Relaxed structures: amorphous Nb0.8Er0.2O2.3 on GaN

The learned potential PET-MAD made the insulator by melting and quenching. DFT then relaxed each cell, the stacks only partly.

A cell of the glass alone (6 Er, 24 Nb and 69 O atoms), relaxed in r2SCAN:
99
Lattice="11.7093 0.4665 -0.1558 0.4665 11.8895 0.0072 -0.1558 0.0072 12.1054" pbc="T T T"
O 11.909 8.943 0.1
O 1.187 11.11 0.131
Nb 4.421 3.274 0.17
O 3.653 6.73 0.17
Nb 8.59 11.172 0.26
O 6.245 3.908 0.382
O 7.925 7.379 0.431
O 2.579 8.795 0.405
O 5.682 8.52 0.589
Nb 3.003 10.826 0.666
O 1.203 5.941 0.915
O 3.098 3.663 1.425
O 2.896 0.606 1.472
Nb 4.132 8.054 1.509
O 8.181 5.04 1.563
O 7.806 10.099 1.663
O 5.212 2.105 1.859
O 9.488 12.113 1.928
Nb 7.473 8.24 2.078
O 3.814 9.835 2.153
Er 7.034 3.343 2.439
Er 2.057 5.028 2.708
Nb 4.078 1.02 2.929
O 3.394 6.765 2.858
O 5.751 7.58 2.893
O 8.599 7.717 3.25
O 5.823 11.63 3.309
O 11.07 1.691 3.426
O 8.948 3.575 3.61
Nb 9.431 0.701 3.669
O 7.439 1.465 3.662
O 6.167 4.818 3.665
O 2.368 0.316 3.978
Nb 4.943 6.108 4.028
O 11.124 11.218 4.299
O 4.293 2.166 4.402
O 3.548 4.734 4.424
O 0.656 5.27 4.352
Nb 0.916 1.11 4.734
O 1.573 2.844 4.833
O 8.639 11.168 4.769
Nb 7.048 12.04 4.798
Nb 9.222 3.723 5.362
O 9.955 5.576 5.512
O 9.338 1.782 5.573
O 9.986 8.668 5.614
O 5.196 6.694 5.69
Nb 3.529 3.34 5.854
O 5.638 11.103 5.851
Nb 0.456 4.634 6.023
Nb 10.954 10.259 5.961
O 11.045 3.502 6.307
O 0.486 0.413 6.375
O 6.41 1.291 6.36
O 7.679 3.936 6.442
Nb 9.654 7.13 6.681
O 3.291 1.571 6.769
O 5.087 3.743 6.774
O 2.188 4.312 6.813
O 7.866 7.126 6.805
O 0.785 9.115 6.775
O 0.196 6.154 7.091
Nb 4.676 0.388 7.228
Er 6.282 5.73 7.275
O 10.338 11.367 7.266
Er 10.54 1.506 7.448
Nb 6.77 2.729 7.89
O 10.28 8.23 8.228
O 9.623 5.764 8.343
O 4.574 6.056 8.505
Er 0.784 7.791 8.519
O 8.274 1.8 8.629
O 4.808 11.163 8.598
O 5.499 1.549 8.709
O 6.736 4.197 8.899
O 10.597 2.053 9.609
Nb 9.793 6.905 9.744
O 0.309 9.603 9.82
O 8.108 7.874 9.862
O 2.402 7.074 10.002
O 5.113 8.203 10.047
Nb 4.245 6.318 10.246
O 11.651 7.193 10.252
Nb 9.015 1.837 10.48
Er 5.619 11.978 10.472
O 3.928 4.537 10.854
Nb 6.653 8.343 11.001
O 9.288 5.739 11.12
O 6.145 6.178 11.077
O 6.93 10.244 11.171
O 7.231 0.751 11.312
O 4.135 1.756 11.333
Nb 11.393 10.523 11.279
O 8.488 3.333 11.377
O 3.976 10.902 11.404
O 10.157 12.202 11.486
O 9.493 9.875 11.633
Nb 1.413 7.202 11.801
Nb 7.646 5.178 11.955

A cell of the glass alone (6 Er, 24 Nb and 69 O atoms), relaxed in r2SCAN:
99
Lattice="11.6262 0.0674 0.1638 0.0674 11.4164 -0.3427 0.1638 -0.3427 12.2186" pbc="T T T"
O 7.831 5.031 0.204
O 1.591 5.415 0.182
O 5.4 0.075 0.342
Nb 11.417 5.611 0.278
O 4.852 6.057 0.298
O 0.426 10.102 0.462
Nb 6.071 4.683 0.771
O 10.813 3.804 0.851
O 3.944 1.773 1.325
Nb 3.08 6.613 1.286
O 2.987 10.273 1.332
O 1.499 7.749 1.547
Nb 0.383 0.504 1.603
Nb 4.383 11.312 1.697
O 10.697 6.078 1.884
O 10.369 1.021 2.303
O 3.1 5.083 2.285
O 5.762 4.023 2.466
Nb 9.937 4.231 2.461
O 5.619 10.11 2.53
O 1.504 1.772 2.587
O 3.91 7.804 2.561
O 8.585 2.955 2.824
O 6.505 7.496 2.851
O 0.829 10.967 2.947
Er 3.538 3.119 2.993
O 8.61 5.533 3.221
Er 1.96 9.118 3.232
O 3.65 0.603 3.752
O 11.016 3.722 3.821
Nb 5.285 8.724 3.805
Nb 7.651 6.786 4.149
Er 6.945 3.457 4.245
Er 9.692 1.61 4.32
O 8.763 8.414 4.321
O 0.543 8 4.375
Nb 1.578 0.962 4.487
O 2.284 2.922 4.746
O 3.629 8.961 4.728
O 7.451 1.234 4.816
O 6.461 5.42 4.805
O 9.987 10.976 4.808
O 4.855 3.033 4.912
O 1.947 10.595 4.997
O 5.601 10.381 5.079
O 11.638 1.694 5.378
O 6.126 7.85 5.361
O 8.815 3.563 5.573
Er 0.453 3.861 5.641
O 1.537 5.712 5.616
Nb 9.372 9.537 5.669
Nb 3.729 10.755 5.79
Nb 0.344 7.194 5.961
O 10.628 5.8 6.08
O 8.186 6.589 6.206
Nb 6.758 0.406 6.311
O 2.611 1.112 6.343
Nb 3.759 2.699 6.405
O 4.267 5.834 6.527
O 7.901 10.353 6.579
O 4.895 0.885 6.696
Nb 6.1 6.327 6.747
O 10.608 8.639 6.734
Nb 8.993 4.917 6.853
O 2.363 3.834 7.184
O 1.723 7.529 7.298
O 7.07 4.688 7.402
O 3.579 10.026 7.446
O 10.604 3.632 7.526
Nb 2.623 5.819 7.544
O 7.202 1.716 7.556
O 4.87 3.206 7.852
O 5.947 7.129 8.315
O 0.723 5.408 8.555
O 9.321 5.445 8.761
Nb 6.478 2.951 8.972
O 3.459 5.986 9.127
O 1.824 0.32 9.161
Nb 11.088 4.329 9.221
Nb 3.121 9.986 9.391
O 8.239 3.259 9.589
O 4.464 8.902 9.842
O 0.484 2.878 9.886
O 5.816 1.511 9.996
O 6.221 4.609 10.095
O 1.711 9.058 10.149
Er 5.062 6.811 10.351
Nb 1.729 1.535 10.501
Nb 8.168 5.149 10.457
O 7.424 6.752 10.621
O 10.291 4.954 10.94
O 3.432 -0.096 11.032
O 3.305 2.399 10.989
Nb 4.816 1.199 11.653
O 11.7 7.144 11.672
O 3.181 7.358 11.758
Nb 1.402 8.244 11.91
O 0.915 0.877 12.04
O 5.869 2.796 12.157

A cell of the glass alone (6 Er, 24 Nb and 69 O atoms), relaxed in r2SCAN:
99
Lattice="12.2259 0.0045 0.2061 0.0045 12.3133 -0.0646 0.2061 -0.0646 12.2095" pbc="T T T"
Nb 6.504 7.486 0.121
O 10.701 2.265 0.268
O 8.224 6.859 0.6
O 1.1 2.665 0.724
O 7.792 2.273 0.979
O 10.473 5.048 1.501
O 7.028 11.875 1.517
O 3.919 2.416 1.578
O 5.641 6.962 1.725
Er 5.921 1.536 1.87
Nb 2.382 3.28 1.954
O 3.312 5.046 2.125
Er 11.363 3.168 2.213
O 0.766 4.559 2.529
O 10.271 1.379 2.876
Nb 4.395 6.297 2.96
O 3.478 7.972 2.964
O 9.161 10.971 3.078
Nb 7.284 11.313 3.321
O 1.738 2.242 3.417
O 5.49 0.084 3.558
O 6.753 2.589 3.632
O 5.652 5.082 3.785
O 1.229 6.957 3.927
Nb 10.064 0.093 4.109
O 6.218 10.062 4.117
O 11.874 11.909 4.218
Nb 0.608 5.255 4.295
O 1.325 9.638 4.363
O 4.196 2.631 4.585
O 11.47 3.607 4.622
Nb 2.567 8.231 4.667
O 7.971 0.129 4.797
O 3.013 0.094 4.857
Nb 6.003 3.606 4.887
O 4.024 6.611 4.924
Nb 4.657 11.256 4.873
Nb 2.622 1.874 5.092
O 1.988 4.571 5.204
O 3.806 9.637 5.216
Nb 0.105 10.618 5.436
O 10.05 1.45 5.554
O 11.396 6.124 5.632
O 10.228 10.857 5.797
O 7.491 4.424 5.871
O 0.939 2.338 6.23
Nb 11.185 2.693 6.296
O 2.338 7.531 6.443
O 9.227 8.093 6.433
O 5.305 11.874 6.4
O 4.634 4.372 6.523
O 6.318 2.333 6.589
O 0.92 11.535 6.627
O 11.883 8.923 6.657
Nb 3.599 6.064 6.786
O 7.517 10.314 6.833
Er 7.3 0.273 6.918
Nb 10.881 7.383 6.86
O 3.166 2.222 7.038
O 9.815 3.808 7.07
Nb 9.23 10.009 7.138
Nb 7.889 3.562 7.508
O 11.128 1.392 7.84
O 2.231 5.148 7.823
O 4.862 6.718 7.921
Nb 4.797 2.932 8.022
Nb 1.71 3.334 7.958
O 12.034 3.99 7.964
O 8.31 1.833 8.071
O 9.154 11.683 8.249
O 10.834 6.444 8.476
O 6.295 4.054 8.643
O 10.065 9.099 8.709
O 8.566 4.992 8.792
O 5.259 1.275 8.923
Nb 10.527 4.58 9.055
Nb 10.095 0.82 9.235
O 3.546 3.514 9.165
Er 6.57 6.193 9.182
O 1.154 2.566 9.496
O 10.047 2.792 9.835
O 7.921 7.658 10.172
O 11.429 0.25 10.34
O 5.446 11.094 10.3
Nb 9.506 8.59 10.436
Nb 4.625 0.383 10.521
O 11.106 5.053 10.741
O 2.802 0.451 10.923
O 8.654 0.813 10.853
Er 0.806 1.339 11.132
O 5.778 6.422 11.086
O 9.052 10.143 11.221
O 10.577 7.485 11.493
Er 7.238 11.283 11.643
O 8.775 4.328 11.666
Nb 9.168 2.387 11.834
O 5.718 0.873 11.921
Nb 9.934 5.704 12.238
O 6.603 9.222 12.257

A cell of the glass alone (6 Er, 24 Nb and 69 O atoms), relaxed in r2SCAN:
99
Lattice="11.7452 -0.2997 0.009 -0.2997 11.7897 -0.441 0.009 -0.441 11.1358" pbc="T T T"
O 5.969 10.005 -0.282
O 7.851 7.8 -0.187
Nb 7.845 9.566 -0.152
Er 3.906 8.961 -0.067
Nb 0.137 1.913 0.05
Nb 5.724 3.884 0.104
O 0.731 6.487 0.123
O 7.972 0.271 0.248
Nb 5.694 0.174 0.333
O 9.893 4.772 0.376
O 1.314 0.639 0.5
O 9.495 10.273 0.534
Nb -0.083 4.98 0.696
O 6.947 5.47 0.912
O 10.441 1.234 1.389
O 2.748 8.159 1.547
O 0.555 3.226 1.673
O 5.329 3.936 1.937
O 7.504 10.026 1.917
Nb 9.327 -0.041 2.11
O 5.425 0.331 2.14
O 5.242 8.384 2.054
O 11.256 4.869 2.724
Nb 6.469 5.408 2.732
O 8.035 1.102 2.923
Nb 3.3 7.301 3.038
Nb 6.518 8.987 3.19
O 9.945 11.254 3.25
O 4.76 6.051 3.296
O 7.42 7.098 3.304
O 1.782 6.31 3.36
Nb 11.564 3.041 3.542
O 10.553 7.388 3.526
O 7.469 4.133 3.667
O 0.609 1.64 3.794
O 5.456 10.515 3.809
O 3.126 0.648 3.902
O 9.837 2.74 4.027
Nb 4.977 0.406 4.099
Nb -0.089 6.468 4.219
O 6.015 1.93 4.419
Nb 7.905 2.335 4.444
O 3.42 8.454 4.513
O 8.164 9.662 4.505
O 0.537 4.331 4.981
Er 8.973 7.702 5.035
O 1.288 10.605 4.951
Nb 1.572 0.696 5.094
O 6.04 8.261 5.105
Nb 9.393 11.023 5.058
O 0.902 7.667 5.292
O 8.495 0.659 5.516
O 10.274 5.902 5.65
O 10.359 9.328 5.819
O 4.63 0.292 6.027
O 11.395 0.193 6.066
Nb 4.528 8.493 6.139
O 7.862 3.124 6.199
Nb 0.947 9.272 6.281
O 1.954 1.854 6.418
O 2.597 9.115 7.008
Er 1.14 3.886 7.097
O 4.52 6.921 7.088
O 5.153 9.975 7.102
O 9.015 7.648 7.302
O 9.35 11.116 7.395
O -0.19 8.096 7.561
O 0.214 10.659 7.6
O 11.217 2.328 7.67
Nb 10.117 5.926 7.691
Nb 5.088 0.094 7.815
O 5.834 1.94 7.862
Nb 7.223 3.17 7.975
O 6.043 4.721 7.968
O 2.873 4.792 7.985
O 0.088 5.554 7.98
Nb 10.102 9.189 8.012
Nb 11.371 0.591 8.078
O 8.82 4.664 8.176
O 3.531 0.11 8.635
O 8.352 1.627 8.623
Nb 4.421 5.553 8.556
O 8.379 9.675 9.147
O 6.543 -0.228 9.267
O 1.033 1.077 9.288
Nb 8.426 -0.011 9.471
O 10.084 6.549 9.491
Er 1.765 10.859 9.458
O 10.999 9.134 9.592
Er 0.474 7.495 9.654
O 4.397 6.885 9.81
O 10.405 0.525 9.937
O 7.244 3.541 10.01
O 2.075 8.813 9.988
O 4.486 4.272 10.237
Er 8.471 5.345 10.384
O 0.39 3.277 10.461
O 3.773 10.811 10.604
O 5.513 1.57 11.003

A cell of the glass alone (6 Er, 24 Nb and 69 O atoms), relaxed in r2SCAN:
99
Lattice="12.2014 0.096 0.2153 0.096 11.9311 -0.0793 0.2153 -0.0793 12.0784" pbc="T T T"
Nb 0.932 2.816 0.023
Nb 7.742 9.417 0.137
O 6.116 8.17 0.161
O 9.644 9.578 0.284
O 8.075 4.352 0.368
O 0.205 1.195 0.513
O 2.707 2.709 0.518
O 8.461 7.449 0.611
O 11.68 7.265 0.855
Nb 4.122 8.233 0.865
O 4.498 10.085 0.906
O 0.69 4.572 0.963
Er 6.743 6.029 1.035
O 9.041 1.516 1.126
Nb 9.42 3.293 1.187
O 5.635 1.075 1.357
O 7.063 10.281 1.606
O 2.543 8.457 1.843
Er 10.887 0.469 1.912
O 4.897 6.957 2.037
Nb 5.388 11.402 2.002
Er 4.016 2.388 2.163
O 10.19 5.057 2.178
Nb 11.97 5.885 2.186
O 5.736 4.142 2.337
O 3.512 0.198 2.59
O 10.678 2.428 2.844
O 1.007 6.784 2.908
O 0.523 11.782 2.876
O 7.493 6.227 3.118
O 8.463 3.642 3.195
O 2.148 2.124 3.56
O 10.557 6.924 3.64
O 0.243 4.477 3.661
Nb 1.903 8.287 3.712
O 3.363 4.63 3.796
Nb 9.076 5.662 3.845
O 5.883 11.205 3.825
Nb 1.975 0.017 3.894
Nb 6.51 3.36 3.879
O 9.739 0.295 3.951
O 5.251 2.085 4.042
O 2.401 10.107 3.996
Er 4.953 6.198 4.101
Nb 1.817 3.8 4.304
Nb 9.721 2.392 4.468
O 3.195 7.409 4.539
O 0.19 8.507 4.76
O 9.526 9.332 4.785
O 7.796 2.148 4.948
O 6.282 4.691 5.143
O 9.873 4.229 5.185
O 3.61 0.228 5.314
Nb 9.346 11.096 5.326
O 11.538 2.446 5.448
Nb 10.752 7.87 5.437
O 8.878 6.578 5.493
O 1.062 0.32 5.619
Nb 5.393 11.749 5.597
O 5.7 7.173 5.896
O 7.7 11.496 5.972
O 1.341 3.939 6.118
O 11.562 6.199 6.142
Nb 11.611 4.374 6.346
O 9.574 1.389 6.37
O 5.238 10.171 6.546
O 10.86 11.071 6.476
Nb 11.658 0.829 6.648
O 5.833 1.366 6.761
Er 7.241 5.953 6.949
Nb 7.616 1.873 7.008
O 10.389 8.279 7.24
Nb 5.065 8.362 7.323
O 7.556 3.629 7.354
O 3.387 8.092 7.352
O 7.625 8.234 7.511
O 11.158 3.964 8.01
O 11.954 1.23 8.338
O 5.754 6.64 8.532
Nb 9.051 8.303 8.612
O 7.902 1.002 8.709
O 8.724 6.209 8.779
O 9.262 10.256 8.812
O 5.353 9.049 9.232
Nb 8.833 11.747 9.814
Er 11.151 2.611 9.863
O 9.065 3.444 9.866
O 10.554 8.113 10.102
Nb 5.902 7.584 10.185
O 0.998 2.855 10.309
O 7.766 8.413 10.28
Nb 8.62 5.097 10.371
O 10.205 0.67 10.475
O 6.843 5.777 10.869
O 10.151 5.783 11.169
O 4.181 7.414 11.222
O 7.777 10.983 11.16
Nb 10.413 7.608 11.842
O 11.042 3.239 12.08

A periodic stack with two interfaces, and hydrogen caps where the channel is cut (6 Er, 120 Ga, 18 H, 120 N, 24 Nb and 78 O atoms), relaxed in r2SCAN:
366
Lattice="9.5674 5.5237 0 -9.5674 5.5237 0 0 0 47.1722" pbc="T T T"
Ga -9.551 5.516 0.016
Ga -4.774 8.267 0
Ga 4.785 8.275 0.022
Ga -3.181 5.538 0.074
Ga 3.215 5.52 0.135
Ga 1.633 8.302 0.087
N 0.014 1.849 0.599
N -4.792 4.598 0.632
N -1.564 4.619 0.629
N 1.564 4.646 0.596
N 7.973 4.631 0.644
N 6.389 7.348 0.594
N -6.367 7.359 0.625
N -3.165 7.375 0.644
N 0.002 7.421 0.63
N -7.957 4.613 0.682
N 4.803 4.571 0.67
N 3.217 7.38 0.716
Ga 0.004 1.843 2.566
Ga -7.968 4.608 2.606
Ga -4.793 4.604 2.588
Ga -1.584 4.605 2.582
Ga 1.58 4.606 2.567
Ga 4.793 4.594 2.606
Ga 7.973 4.607 2.585
Ga -6.377 7.364 2.57
Ga -3.186 7.371 2.593
Ga -0.003 7.371 2.583
Ga 3.194 7.373 2.635
Ga 6.381 7.359 2.572
N 0 0 3.237
N -4.784 2.762 3.237
N -1.595 2.762 3.237
N 1.595 2.762 3.237
N 4.784 2.762 3.237
N -6.378 5.524 3.237
N -3.189 5.524 3.237
N 0 5.524 3.237
N 3.189 5.524 3.237
N 6.378 5.524 3.237
N -1.595 8.286 3.237
N 1.595 8.286 3.237
Ga 0 0 5.194
Ga -4.784 2.762 5.194
Ga -1.595 2.762 5.194
Ga 1.595 2.762 5.194
Ga 4.784 2.762 5.194
Ga -6.378 5.524 5.194
Ga -3.189 5.524 5.194
Ga 0 5.524 5.194
Ga 3.189 5.524 5.194
Ga 6.378 5.524 5.194
Ga -1.595 8.286 5.194
Ga 1.595 8.286 5.194
N -3.189 1.841 5.835
N 0 1.841 5.835
N 3.189 1.841 5.835
N -7.973 4.603 5.835
N -4.784 4.603 5.835
N -1.595 4.603 5.835
N 1.595 4.603 5.835
N 4.784 4.603 5.835
N 7.973 4.603 5.835
N -3.189 7.365 5.835
N 0 7.365 5.835
N 3.189 7.365 5.835
Ga -3.189 1.841 7.792
Ga 0 1.841 7.792
Ga 3.189 1.841 7.792
Ga -7.973 4.603 7.792
Ga -4.784 4.603 7.792
Ga -1.595 4.603 7.792
Ga 1.595 4.603 7.792
Ga 4.784 4.603 7.792
Ga 7.973 4.603 7.792
Ga -3.189 7.365 7.792
Ga 0 7.365 7.792
Ga 3.189 7.365 7.792
N 0 0 8.432
N -4.784 2.762 8.432
N -1.595 2.762 8.432
N 1.595 2.762 8.432
N 4.784 2.762 8.432
N -6.378 5.524 8.432
N -3.189 5.524 8.432
N 0 5.524 8.432
N 3.189 5.524 8.432
N 6.378 5.524 8.432
N -1.595 8.286 8.432
N 1.595 8.286 8.432
Ga 0 0 10.389
Ga -4.784 2.762 10.389
Ga -1.595 2.762 10.389
Ga 1.595 2.762 10.389
Ga 4.784 2.762 10.389
Ga -6.378 5.524 10.389
Ga -3.189 5.524 10.389
Ga 0 5.524 10.389
Ga 3.189 5.524 10.389
Ga 6.378 5.524 10.389
Ga -1.595 8.286 10.389
Ga 1.595 8.286 10.389
N -3.189 1.841 11.029
N 0 1.841 11.029
N 3.189 1.841 11.029
N -7.973 4.603 11.029
N -4.784 4.603 11.029
N -1.595 4.603 11.029
N 1.595 4.603 11.029
N 4.784 4.603 11.029
N 7.973 4.603 11.029
N -3.189 7.365 11.029
N 0 7.365 11.029
N 3.189 7.365 11.029
H -3.189 1.841 12.049
H 0 1.841 12.049
H 3.189 1.841 12.049
H -7.973 4.603 12.049
H -1.595 4.603 12.049
H 4.784 4.603 12.049
H -3.189 7.365 12.049
H 0 7.365 12.049
H 3.189 7.365 12.049
H -3.189 1.841 16.009
H 0 1.841 16.009
H 3.189 1.841 16.009
H -7.973 4.603 16.009
H -1.595 4.603 16.009
H 4.784 4.603 16.009
H -3.189 7.365 16.009
H 0 7.365 16.009
H 3.189 7.365 16.009
N -3.189 1.841 17.029
N 0 1.841 17.029
N 3.189 1.841 17.029
N -7.973 4.603 17.029
N -4.784 4.603 17.029
N -1.595 4.603 17.029
N 1.595 4.603 17.029
N 4.784 4.603 17.029
N 7.973 4.603 17.029
N -3.189 7.365 17.029
N 0 7.365 17.029
N 3.189 7.365 17.029
Ga 0 0 17.669
Ga -4.784 2.762 17.669
Ga -1.595 2.762 17.669
Ga 1.595 2.762 17.669
Ga 4.784 2.762 17.669
Ga -6.378 5.524 17.669
Ga -3.189 5.524 17.669
Ga 0 5.524 17.669
Ga 3.189 5.524 17.669
Ga 6.378 5.524 17.669
Ga -1.595 8.286 17.669
Ga 1.595 8.286 17.669
N 0 0 19.626
N -4.784 2.762 19.626
N -1.595 2.762 19.626
N 1.595 2.762 19.626
N 4.784 2.762 19.626
N -6.378 5.524 19.626
N -3.189 5.524 19.626
N 0 5.524 19.626
N 3.189 5.524 19.626
N 6.378 5.524 19.626
N -1.595 8.286 19.626
N 1.595 8.286 19.626
Ga -3.189 1.841 20.266
Ga 0 1.841 20.266
Ga 3.189 1.841 20.266
Ga -7.973 4.603 20.266
Ga -4.784 4.603 20.266
Ga -1.595 4.603 20.266
Ga 1.595 4.603 20.266
Ga 4.784 4.603 20.266
Ga 7.973 4.603 20.266
Ga -3.189 7.365 20.266
Ga 0 7.365 20.266
Ga 3.189 7.365 20.266
N -3.189 1.841 22.223
N 0 1.841 22.223
N 3.189 1.841 22.223
N -7.973 4.603 22.223
N -4.784 4.603 22.223
N -1.595 4.603 22.223
N 1.595 4.603 22.223
N 4.784 4.603 22.223
N 7.973 4.603 22.223
N -3.189 7.365 22.223
N 0 7.365 22.223
N 3.189 7.365 22.223
Ga 0 0 22.863
Ga -4.784 2.762 22.863
Ga -1.595 2.762 22.863
Ga 1.595 2.762 22.863
Ga 4.784 2.762 22.863
Ga -6.378 5.524 22.863
Ga -3.189 5.524 22.863
Ga 0 5.524 22.863
Ga 3.189 5.524 22.863
Ga 6.378 5.524 22.863
Ga -1.595 8.286 22.863
Ga 1.595 8.286 22.863
N 0 0 24.82
N -4.784 2.762 24.82
N -1.595 2.762 24.82
N 1.595 2.762 24.82
N 4.784 2.762 24.82
N -6.378 5.524 24.82
N -3.189 5.524 24.82
N 0 5.524 24.82
N 3.189 5.524 24.82
N 6.378 5.524 24.82
N -1.595 8.286 24.82
N 1.595 8.286 24.82
Ga -1.588 4.598 25.418
Ga -3.194 7.372 25.448
Ga 0.004 7.366 25.444
Ga 0.004 1.835 25.465
Ga 3.193 1.847 25.485
Ga -4.795 4.604 25.455
Ga 1.601 4.598 25.464
Ga 4.784 4.607 25.489
Ga 7.966 4.611 25.517
Ga 3.178 7.364 25.459
Ga 6.38 7.355 25.479
Ga 1.594 10.121 25.492
N -1.583 4.583 27.335
N 0.004 1.816 27.404
N 3.201 1.858 27.448
N -4.811 4.605 27.416
N 1.607 4.585 27.418
N 4.77 4.615 27.446
N 0 7.348 27.368
N 6.376 7.344 27.445
N -3.206 7.36 27.386
N 3.165 7.364 27.394
N 7.94 4.601 27.534
N 1.593 10.102 27.453
Ga -3.187 5.5 27.913
Ga -1.591 2.758 27.995
Ga 0 5.506 27.965
Ga -1.599 8.232 28.019
Ga 4.761 8.283 27.998
Ga 1.587 2.747 28.068
Ga 4.8 2.771 28.097
Ga -9.558 5.527 28.124
Ga -6.389 5.534 28.087
Ga 3.178 5.536 28.059
Ga 1.577 8.25 28.092
Ga 6.322 5.528 28.201
O -2.869 5.429 29.716
O -1.389 2.879 29.822
O 0.028 5.405 29.837
O -1.438 7.887 29.84
O 4.717 8.128 29.811
O 1.391 2.682 29.918
O 5.079 2.945 29.906
O -6.496 5.762 29.911
O 3.057 5.759 29.913
O 1.365 7.992 29.924
O -9.379 5.48 29.96
O 5.965 5.576 30.077
Nb -1.677 6.2 30.834
Nb -0.103 3.432 31.007
Nb -7.804 6.264 31.13
Nb 1.701 6.409 31.14
Nb 4.833 6.852 31.136
Er -0.127 9.195 31.216
Nb 5.704 3.74 31.481
O -2.142 9.564 31.946
O -1.271 4.704 32.03
O 1.292 4.737 31.995
O -3.008 6.982 31.952
O -8.094 4.773 32.14
O 0.034 7.073 32.054
O 0.126 1.988 32.156
O 3.061 7.251 32.169
O -3.864 2.293 32.391
O 4.754 5.175 32.356
O 2.556 1.766 32.505
O 4.834 2.816 32.997
Nb -3.724 6.746 33.713
Nb 1.372 2.468 33.915
Er -5.02 3.217 33.927
O -4.89 5.357 33.882
Er -0.025 5.448 34.028
O -0.458 3.21 34.38
O 2.106 4.167 34.449
O -2.129 6.057 34.406
Er 4.323 4.298 34.503
O -3.282 8.216 34.968
O -3.235 3.219 35.142
O 1.508 1.308 35.163
O -0.03 7.361 35.17
O 3.762 7.585 35.543
Nb -1.642 2.971 35.914
O 5.719 5.192 35.859
Nb -1.651 7.773 35.893
O 3.894 2.824 36.103
O -0.734 4.715 36.397
O -1.552 1.166 36.515
O -1.527 9.42 36.749
Nb 6.842 5.376 37.295
O -2.218 6.691 37.329
Nb 3.974 7.621 37.385
O -2.209 3.363 37.805
Nb 4.007 2.852 37.877
O 5.474 6.737 37.946
O -5.428 3.81 37.98
Nb -1.622 5.072 38.15
O 2.497 6.645 38.123
O 5.511 3.81 38.241
O 2.507 3.906 38.476
O -5.52 6.615 38.561
O -0.025 5.37 39.191
O 7.365 5.227 39.283
Nb 1.837 5.38 39.437
O -3.051 5.246 39.47
Nb -5.122 5.084 39.687
O -6.834 4.266 40.33
O -2.882 8.051 40.482
O -4.551 3.241 40.609
Nb 6.375 4.288 40.567
O 4.558 4.877 40.609
O 2.559 6.784 40.69
O 1.963 4.384 41.085
O -4.92 5.972 41.239
Nb 3.414 8.383 41.343
Er -2.708 6.112 41.58
Nb 3.361 5.124 42.157
O -0.698 6.19 42.388
O 6.661 4.512 42.467
O 4.346 6.806 42.708
O -2.999 4.239 42.796
O 4.121 3.74 43.144
O -7.868 6.009 43.065
O 3.013 8.975 43.127
O -2.695 7.475 43.309
O 2.092 6.023 43.38
O 0.283 8.718 43.414
Nb -0.755 7.214 43.888
Er 3.07 1.891 44.116
Nb 6.193 3.645 44.196
Nb 1.467 10.145 44.176
Nb 3.213 7.207 44.35
Nb -3.169 3.77 44.517
O -4.698 2.764 45.253
O 1.796 2.835 45.318
O -1.735 2.915 45.307
O 6.298 5.119 45.304
O -6.57 5.494 45.283
O -0.24 6.092 45.304
O -4.669 8.17 45.305
O -1.806 8.462 45.301
O -3.273 5.366 45.403
O 2.007 8.317 45.42
O 0.209 10.732 45.394
O 3.571 5.891 45.551
Ga 1.608 2.788 47.087
Ga -6.392 5.517 47.133
Ga 6.372 5.495 47.133
Ga -0.017 5.598 47.082
Ga -1.594 8.333 47.147
Ga -1.565 2.77 47.156
